Relaxed structures: GaAs/Al0.125Ga0.875As0.875P0.125 on GaAs(001)

Each layer is strained to the substrate's lattice, and an alloy is one quasirandom cell.

A superlattice of the two layers (Al3As46Ga45P2), relaxed in r2SCAN:
96
Lattice="7.9917 0 0 0 7.9917 0 0 0 33.7595" pbc="T T T"
Ga 3.995 0 0.719
Ga 0.002 4 0.709
Ga 3.994 3.996 0.716
Ga 0.001 7.988 0.712
As 1.996 3.998 2.126
As 5.996 3.998 2.123
As 1.996 7.99 2.127
As 5.996 7.99 2.125
Ga 1.996 1.998 3.535
Ga 5.995 1.998 3.534
Ga 1.997 5.993 3.538
Ga 5.994 5.993 3.537
As 0 1.998 4.949
As 3.996 1.998 4.946
As 3.996 5.993 4.949
As 0 5.994 4.951
Ga 0 0 6.361
Ga 3.996 0.001 6.36
Ga 0 3.995 6.362
Ga 3.996 3.995 6.361
As 1.998 0 7.773
As 5.994 0 7.773
As 1.998 3.995 7.773
As 5.993 3.995 7.773
Ga 1.998 1.998 9.186
Ga 5.994 1.998 9.185
Ga 1.998 5.994 9.185
Ga 5.994 5.994 9.185
As 0 1.998 10.597
As 3.996 1.998 10.596
As 0 5.993 10.595
As 3.996 5.994 10.596
Ga 0 0 12.006
Ga 3.997 0 12.006
Ga 0 3.996 12.008
Ga 3.997 3.995 12.006
As 1.998 -0.001 13.415
As 5.994 0 13.417
As 2 3.996 13.415
As 5.993 3.996 13.418
Ga 1.996 1.999 14.824
Ga 5.996 1.998 14.827
Ga 2 5.993 14.826
Ga 5.993 5.994 14.829
As 0.002 1.994 16.239
As 3.994 1.996 16.238
As 0.003 5.998 16.237
As 3.994 5.995 16.239
Ga 0.001 3.997 17.64
Ga 3.995 3.995 17.645
Ga 3.991 0 17.655
Al 0.006 7.99 17.652
As 5.996 3.997 19.05
As 1.996 3.998 19.054
As 1.995 7.989 19.077
As 5.997 7.99 19.053
Ga 1.999 2.009 20.476
Ga 5.994 1.998 20.458
Ga 1.996 5.982 20.483
Ga 5.996 5.993 20.463
As 4.005 2.009 21.875
As 7.983 2.008 21.877
As 4.007 5.982 21.877
As 7.981 5.983 21.894
Ga 7.989 0.009 23.278
Ga 4.042 3.996 23.304
Ga 7.944 3.987 23.319
Ga 3.998 7.991 23.263
As 2.006 0.012 24.678
As 5.985 0.008 24.679
As 2.007 3.985 24.675
P 5.983 3.986 24.678
Ga 5.989 5.945 26.024
Al 2.044 2.003 26.101
Ga 5.947 2.044 26.064
Ga 2.001 5.99 26.06
P 4.004 2.007 27.449
As 7.983 2.005 27.443
As 7.981 5.988 27.448
As 4.005 5.985 27.451
Ga 4.008 0.046 28.811
Al 7.979 0.005 28.842
Ga 3.998 3.95 28.825
Ga 7.99 3.994 28.856
As 2.005 0.009 30.226
As 5.987 0.008 30.248
As 2.006 3.988 30.247
As 5.986 3.989 30.251
Ga 2.01 5.998 31.642
Ga 2 1.994 31.657
Ga 5.993 1.998 31.664
Ga 5.982 5.994 31.65
As 0.002 5.996 33.048
As 0.002 1.996 33.067
As 3.994 1.997 33.07
As 3.994 5.995 33.069
